Relaxed structures from a DFT study of Cr(CO)6 adsorbed on bare cubic TaN(100), distorted

They can include metastable forms and reference structures, such as a clean host or a free molecule. Learned potentials proposed many of the starting structures, and made any amorphous part.

A slab (6 C, 1 Cr, 48 N, 6 O and 48 Ta atoms), relaxed in vdW-DF2 with the first 32 atoms held:
109
Lattice="12.7711 0 0 0 12.7711 0 0 0 26.7592" pbc="T T F"
N 0 0 5.146
N 3.193 0 5.146
N 6.385 0 5.146
N 9.578 0 5.146
Ta 1.596 1.596 5.146
Ta 4.789 1.596 5.146
Ta 7.981 1.596 5.146
Ta 11.175 1.596 5.146
N 0 3.193 5.146
N 3.193 3.193 5.146
N 6.385 3.193 5.146
N 9.578 3.193 5.146
Ta 1.596 4.789 5.146
Ta 4.789 4.789 5.146
Ta 7.981 4.789 5.146
Ta 11.175 4.789 5.146
N 0 6.385 5.146
N 3.193 6.385 5.146
N 6.385 6.385 5.146
N 9.578 6.385 5.146
Ta 1.596 7.981 5.146
Ta 4.789 7.981 5.146
Ta 7.981 7.981 5.146
Ta 11.175 7.981 5.146
N 0 9.578 5.146
N 3.193 9.578 5.146
N 6.385 9.578 5.146
N 9.578 9.578 5.146
Ta 1.596 11.175 5.146
Ta 4.789 11.175 5.146
Ta 7.981 11.175 5.146
Ta 11.175 11.175 5.146
N 4.743 1.4 7.316
N 1.669 1.812 7.266
Ta 9.784 3.138 7.319
N 11.131 4.957 7.335
N 4.75 7.817 7.326
N 11.316 7.78 7.297
N 1.524 8.173 7.274
Ta 12.537 9.63 7.291
N 1.544 11.023 7.337
N 7.99 10.983 7.349
N 4.681 11.35 7.316
Ta 9.483 12.723 7.326
Ta 0.134 0.063 7.378
N 8.021 1.743 7.381
Ta 3.456 3.192 7.365
Ta 6.276 3.204 7.393
N 1.716 4.569 7.383
N 8.085 4.674 7.36
N 4.732 4.967 7.35
Ta 0.224 6.329 7.378
Ta 3.009 6.413 7.425
Ta 9.506 6.517 7.353
N 7.872 8.148 7.388
Ta 9.684 9.475 7.383
Ta 3.334 9.572 7.391
Ta 6.179 9.593 7.408
N 11.122 11.284 7.375
Ta 2.923 12.752 7.361
N 11.142 1.409 7.54
Ta 12.699 3.141 7.487
Ta 6.449 6.375 7.479
Ta 6.449 12.761 7.456
Ta 7.805 1.446 9.543
Ta 4.928 1.519 9.509
Ta 1.51 4.566 9.545
Ta 11.383 4.608 9.519
Ta 7.854 4.97 9.548
Ta 1.653 7.783 9.492
Ta 4.909 7.858 9.54
N 12.757 9.504 9.451
Ta 4.887 11.311 9.52
Ta 7.81 11.281 9.528
N 12.76 12.625 9.529
Ta 1.547 1.497 9.558
N 3.265 3.149 9.604
N 9.66 3.156 9.603
Ta 4.946 4.902 9.556
Ta 7.775 7.885 9.563
Ta 11.035 8.11 9.61
N 3.103 9.601 9.561
N 9.451 9.61 9.599
N 3.175 12.726 9.594
N 9.474 12.733 9.595
N 0.015 6.312 9.683
N 3.213 6.279 9.727
N 9.54 6.419 9.654
Ta 11.247 1.68 9.792
N 6.457 3.218 9.783
N 6.337 9.576 9.807
Ta 1.35 11.006 9.977
N 0.07 3.128 10.127
Ta 11.144 11.105 10.167
N 6.371 6.387 10.318
N 6.338 12.769 10.255
O 11.242 1.045 11.699
O 11.218 8.459 11.703
O 1.552 0.888 11.847
O 1.641 8.263 11.788
C 11.477 9.733 11.814
C 11.169 12.422 11.952
C 1.255 9.376 12.1
C 1.213 12.534 12.15
Cr 0.276 10.907 12.36
C 10.449 12.033 13.028
O 9.775 11.756 13.945
C 0.274 10.79 14.325
O 0.309 10.695 15.47

A slab (48 N and 48 Ta atoms), relaxed in r2SCAN+rVV10 with the first 32 atoms held:
96
Lattice="12.4087 0 0 0 12.4087 0 0 0 22" pbc="T T F"
N 0 0 5
N 3.102 0 5
N 6.204 0 5
N 9.306 0 5
Ta 1.551 1.551 5
Ta 4.653 1.551 5
Ta 7.755 1.551 5
Ta 10.858 1.551 5
N 0 3.102 5
N 3.102 3.102 5
N 6.204 3.102 5
N 9.306 3.102 5
Ta 1.551 4.653 5
Ta 4.653 4.653 5
Ta 7.755 4.653 5
Ta 10.858 4.653 5
N 0 6.204 5
N 3.102 6.204 5
N 6.204 6.204 5
N 9.306 6.204 5
Ta 1.551 7.755 5
Ta 4.653 7.755 5
Ta 7.755 7.755 5
Ta 10.858 7.755 5
N 0 9.306 5
N 3.102 9.306 5
N 6.204 9.306 5
N 9.306 9.306 5
Ta 1.551 10.858 5
Ta 4.653 10.858 5
Ta 7.755 10.858 5
Ta 10.858 10.858 5
N 10.856 1.357 7.088
N 4.844 1.55 7.089
N 1.326 1.621 7.115
N 7.762 1.766 7.104
Ta 6.206 3.276 7.146
N 1.589 4.427 7.133
N 4.439 4.645 7.104
N 7.982 4.616 7.133
N 10.791 4.877 7.116
Ta 2.929 6.204 7.144
N 4.656 7.563 7.088
N 7.535 7.825 7.116
N 11.052 7.753 7.087
N 1.558 7.971 7.106
Ta 0 9.481 7.144
N 7.795 10.63 7.133
N 1.776 10.817 7.134
N 10.641 10.853 7.105
N 4.582 11.08 7.117
Ta 9.129 12.407 7.145
Ta 3.07 0.177 7.178
Ta 3.101 2.886 7.156
Ta 9.522 3.103 7.155
Ta 12.23 3.131 7.181
Ta 6.215 6.102 7.204
Ta 0.107 6.195 7.206
Ta 9.278 6.382 7.18
Ta 9.309 9.092 7.156
Ta 3.317 9.306 7.156
Ta 6.027 9.337 7.178
Ta 0.008 12.306 7.204
Ta 6.304 12.398 7.203
Ta 1.474 1.448 9.215
Ta 7.66 1.433 9.21
Ta 4.723 1.453 9.209
Ta 10.954 1.488 9.206
Ta 1.432 4.747 9.226
Ta 4.769 4.749 9.211
Ta 10.96 4.734 9.215
Ta 7.662 4.769 9.227
Ta 1.454 7.639 9.212
Ta 7.673 7.648 9.218
Ta 4.749 7.688 9.207
Ta 10.917 7.662 9.205
Ta 4.76 10.938 9.217
Ta 7.64 10.95 9.226
Ta 1.46 10.977 9.226
Ta 10.978 10.955 9.21
N 3.108 3.081 9.314
N 9.326 3.096 9.316
N 3.124 9.301 9.315
N 9.311 9.286 9.317
N 6.221 3.119 9.44
N 3.084 6.188 9.439
N 0.018 9.323 9.437
N 9.292 12.393 9.437
N 0.025 3.096 9.519
N 9.312 6.179 9.52
N 6.229 9.298 9.516
N 3.112 12.385 9.517
N 6.201 0.012 9.875
N 12.396 0.008 9.869
N 6.19 6.208 9.875
N 12.4 6.221 9.864

A slab (48 N and 48 Ta atoms), relaxed in rev-vdW-DF2 with the first 32 atoms held:
96
Lattice="12.4534 0 0 0 12.4534 0 0 0 26.0936" pbc="T T F"
N 0 0 5.018
N 3.113 0 5.018
N 6.226 0 5.018
N 9.339 0 5.018
Ta 1.557 1.557 5.018
Ta 4.67 1.557 5.018
Ta 7.783 1.557 5.018
Ta 10.897 1.557 5.018
N 0 3.113 5.018
N 3.113 3.113 5.018
N 6.226 3.113 5.018
N 9.339 3.113 5.018
Ta 1.557 4.67 5.018
Ta 4.67 4.67 5.018
Ta 7.783 4.67 5.018
Ta 10.897 4.67 5.018
N 0 6.226 5.018
N 3.113 6.226 5.018
N 6.226 6.226 5.018
N 9.339 6.226 5.018
Ta 1.557 7.783 5.018
Ta 4.67 7.783 5.018
Ta 7.783 7.783 5.018
Ta 10.897 7.783 5.018
N 0 9.339 5.018
N 3.113 9.339 5.018
N 6.226 9.339 5.018
N 9.339 9.339 5.018
Ta 1.557 10.897 5.018
Ta 4.67 10.897 5.018
Ta 7.783 10.897 5.018
Ta 10.897 10.897 5.018
Ta 2.949 0 7.169
Ta 9.18 0 7.165
N 4.654 1.38 7.154
N 10.883 1.382 7.156
N 1.574 1.734 7.158
N 7.798 1.732 7.16
Ta 3.283 3.113 7.17
Ta 6.107 3.113 7.25
Ta 9.503 3.113 7.168
N 1.574 4.492 7.158
N 7.799 4.494 7.16
N 4.652 4.846 7.154
N 10.882 4.845 7.156
Ta 2.948 6.227 7.168
Ta 9.179 6.227 7.166
N 4.653 7.607 7.154
N 10.882 7.608 7.156
N 1.574 7.961 7.158
N 7.798 7.959 7.16
Ta 3.283 9.34 7.17
Ta 6.106 9.34 7.249
Ta 9.503 9.34 7.168
N 1.574 10.719 7.158
N 7.799 10.721 7.16
N 4.654 11.073 7.154
N 10.882 11.071 7.156
Ta 0.118 0 7.254
Ta 6.34 0 7.257
Ta 12.338 3.114 7.253
Ta 0.117 6.227 7.254
Ta 6.338 6.226 7.256
Ta 12.338 9.34 7.253
Ta 1.471 1.51 9.269
Ta 7.694 1.497 9.271
Ta 4.752 1.574 9.264
Ta 10.979 1.59 9.264
Ta 10.98 4.638 9.265
Ta 1.471 4.717 9.269
Ta 4.752 4.653 9.264
Ta 7.695 4.729 9.27
Ta 1.471 7.737 9.269
Ta 7.695 7.724 9.27
Ta 4.752 7.8 9.264
Ta 10.98 7.816 9.264
Ta 1.471 10.944 9.269
Ta 4.752 10.879 9.264
Ta 10.98 10.863 9.264
Ta 7.695 10.956 9.271
N 3.101 0 9.438
N 9.333 0 9.432
N 3.128 3.114 9.415
N 9.35 3.113 9.414
N 3.101 6.226 9.438
N 9.333 6.227 9.433
N 3.128 9.34 9.416
N 9.35 9.34 9.414
N 6.184 0 9.726
N 12.411 0 9.701
N 0.041 3.114 9.676
N 6.265 3.114 9.656
N 6.185 6.226 9.725
N 12.412 6.227 9.703
N 0.042 9.34 9.677
N 6.265 9.34 9.656

A slab (48 N and 48 Ta atoms), relaxed in vdW-DF2 with the first 32 atoms held:
96
Lattice="12.7711 0 0 0 12.7711 0 0 0 26.7592" pbc="T T F"
N 0 0 5.146
N 3.193 0 5.146
N 6.385 0 5.146
N 9.578 0 5.146
Ta 1.596 1.596 5.146
Ta 4.789 1.596 5.146
Ta 7.981 1.596 5.146
Ta 11.175 1.596 5.146
N 0 3.193 5.146
N 3.193 3.193 5.146
N 6.385 3.193 5.146
N 9.578 3.193 5.146
Ta 1.596 4.789 5.146
Ta 4.789 4.789 5.146
Ta 7.981 4.789 5.146
Ta 11.175 4.789 5.146
N 0 6.385 5.146
N 3.193 6.385 5.146
N 6.385 6.385 5.146
N 9.578 6.385 5.146
Ta 1.596 7.981 5.146
Ta 4.789 7.981 5.146
Ta 7.981 7.981 5.146
Ta 11.175 7.981 5.146
N 0 9.578 5.146
N 3.193 9.578 5.146
N 6.385 9.578 5.146
N 9.578 9.578 5.146
Ta 1.596 11.175 5.146
Ta 4.789 11.175 5.146
Ta 7.981 11.175 5.146
Ta 11.175 11.175 5.146
N 11.244 4.693 7.119
N 1.46 4.821 7.222
N 4.835 11.231 7.235
Ta 2.974 0.003 7.324
Ta 9.378 0.014 7.343
N 4.833 1.559 7.28
N 10.98 1.596 7.266
N 7.818 1.817 7.342
N 2.009 1.973 7.341
Ta 0.014 2.925 7.313
Ta 6.353 6.371 7.334
Ta 12.718 6.712 7.347
N 8.032 10.857 7.319
N 10.9 11.309 7.258
Ta 12.694 12.713 7.29
Ta 9.377 3.414 7.41
Ta 6.354 3.484 7.446
Ta 9.272 6.246 7.365
Ta 3.449 6.384 7.387
Ta 3.538 9.313 7.393
Ta 6.456 9.259 7.366
Ta 9.861 9.317 7.438
Ta 0.253 9.505 7.385
N 2.022 10.831 7.436
Ta 6.522 12.739 7.362
Ta 3.468 3.491 7.464
N 1.903 7.918 7.945
N 10.784 7.418 8.093
N 7.92 7.783 8.248
N 4.949 7.814 8.315
N 7.841 4.942 8.381
N 4.877 5.059 8.501
Ta 1.007 4.863 9.337
Ta 1.598 1.407 9.427
Ta 4.923 1.498 9.44
Ta 11.411 11.235 9.434
Ta 5.015 11.334 9.429
Ta 11.395 1.442 9.458
Ta 8.036 1.516 9.477
Ta 1.558 11.27 9.51
Ta 7.98 11.3 9.48
N 0.095 3.021 9.591
N 9.665 2.978 9.575
N 3.285 12.704 9.628
N 3.345 2.903 9.739
N 6.408 2.95 9.723
N 9.698 9.701 9.656
N 9.674 12.729 9.67
Ta 11.372 8.127 9.832
N 3.36 9.741 9.781
N 0.084 6.584 9.855
Ta 1.811 7.831 9.944
N 0.225 9.592 9.878
N 6.513 9.76 9.95
N 6.493 0.023 10.091
Ta 9.375 5.05 10.142
Ta 3.556 5.056 10.14
N 0.084 0.001 10.194
Ta 6.758 5.068 10.232
Ta 8.158 7.893 10.225
Ta 4.918 8.328 10.244
N 9.904 6.942 10.801
N 3.472 7.02 10.905
N 6.446 7 10.899
